Relaxed point defects in FeNi7 (Fm-3m)

Each is one defect in a periodic cell, named by the atoms that it adds and removes. Nearby atoms may have rearranged, and its site needn't be the most stable one. Unless it was free, the lattice is the bulk crystal's, which may come from another functional.

One interstitial Ga atom (Fe8GaNi56, net moment 62.6 μB), relaxed in r2SCAN with the lattice free:
65
Lattice="-7.1077 0 7.0428 0 7.0428 7.0428 0 7.0428 -7.0428" pbc="T T T"
Ni -1.722 7.04 -5.085
Ni -0.072 7.04 -3.52
Ni -0.052 5.25 -1.799
Ni -1.844 7.04 -1.782
Ni -0.052 8.831 -1.799
Ni -1.722 1.964 -0.009
Ni -0.072 3.529 -0.009
Ni -1.844 5.267 -0.009
Ni -3.605 7.04 -0.009
Ga -0.088 7.04 -0.009
Ni -1.844 8.814 -0.009
Ni -0.072 10.552 -0.009
Ni -1.722 12.117 -0.009
Ni -0.038 1.771 1.764
Ni -5.364 3.537 1.785
Ni -1.838 3.53 1.781
Ni -0.052 5.25 1.782
Ni -3.609 5.278 1.754
Ni -5.388 7.04 1.755
Ni -1.844 7.04 1.765
Ni -3.609 8.803 1.754
Ni -0.052 8.831 1.782
Ni -5.364 10.544 1.785
Ni -1.838 10.55 1.781
Ni -0.038 12.31 1.764
Ni -5.364 1.791 3.53
Ni -1.838 1.787 3.524
Ni -3.595 3.519 3.513
Fe -0.047 3.519 3.513
Ni -5.364 5.247 3.495
Ni -1.838 5.251 3.501
Fe -3.595 7.04 3.488
Ni -0.072 7.04 3.503
Ni -5.364 8.834 3.495
Ni -1.838 8.83 3.501
Ni -3.595 10.562 3.513
Fe -0.047 10.562 3.513
Ni -5.364 12.29 3.53
Ni -1.838 12.294 3.524
Ni -5.455 7.04 5.025
Ni -1.722 7.04 5.067
Ni -5.364 3.501 5.241
Ni -1.838 3.508 5.245
Ni -5.364 10.579 5.241
Ni -1.838 10.573 5.245
Ni -3.609 1.76 5.271
Ni -3.598 5.337 5.331
Ni -0.038 5.267 5.261
Ni -3.598 8.744 5.331
Ni -0.038 8.813 5.261
Ni -3.609 12.32 5.271
Ni -5.388 1.761 7.034
Fe -3.595 3.494 7.034
Ni -5.455 5.031 7.034
Fe -4.652 7.04 7.034
Ni -2.651 7.04 7.034
Fe -0.039 7.04 7.034
Ni -5.455 9.05 7.034
Fe -3.595 10.586 7.034
Ni -5.388 12.32 7.034
Ni -3.598 5.337 8.737
Ni -3.598 8.744 8.737
Ni -5.455 7.04 9.043
Fe -3.595 7.04 10.58
Ni -5.388 7.04 12.313
